Relaxed crystal structures

KSi2N3 (Cmc21), relaxed in r2SCAN+rVV10:
{"group": "Cmc2_1", "cell": {"a": 9.473, "b": 5.648, "c": 4.993}, "sites": [["K", "4a", 0, 0.6478, 0.27], ["Si", "8b", 0.1745, 0.1408, 0.2771], ["N", "8b", 0.2388, 0.1188, 0.6121], ["N", "4a", 0, 0.171, 0.2646]]}

KSi2N3 (C2/c), relaxed in r2SCAN+rVV10:
{"group": "C2/c", "cell": {"a": 9.751, "b": 5.481, "c": 5.507, "beta": 99.52}, "sites": [["K", "4e", 0, 0.84, 0.25], ["Si", "8f", 0.1704, 0.3604, 0.3267], ["N", "8f", 0.2333, 0.419, 0.6433], ["N", "4e", 0, 0.3214, 0.25]]}

KSiN2H (Cmce), relaxed in r2SCAN+rVV10:
{"group": "Cmce", "cell": {"a": 5.617, "b": 10.9, "c": 7.893}, "sites": [["K", "8f", 0, 0.3543, 0.0568], ["Si", "8f", 0, 0.0584, 0.1497], ["N", "8f", 0, 0.0955, 0.9288], ["N", "8e", 0.25, 0.1025, 0.25], ["H", "8f", 0, 0.1764, 0.867]]}

KSi2N3 (P21/c), relaxed in r2SCAN+rVV10:
{"group": "P2_1/c", "cell": {"a": 5.235, "b": 5.257, "c": 5.545, "beta": 112.21}, "sites": [["K", "2c", 0, 0.5, 0], ["Si", "4e", 0.3363, 0.07, 0.1058], ["N", "4e", 0.4456, 0.198, 0.8585], ["N", "2a", 0, 0, 0]]}

KSi2N3 (Imm2), relaxed in r2SCAN+rVV10:
{"group": "Imm2", "cell": {"a": 2.948, "b": 9.426, "c": 4.8}, "sites": [["K", "2b", 0.5, 0, 0.54], ["Si", "4d", 0, 0.1755, 0.0441], ["N", "4d", 0, 0.2552, 0.7075], ["N", "2a", 0, 0, 0.0366]]}
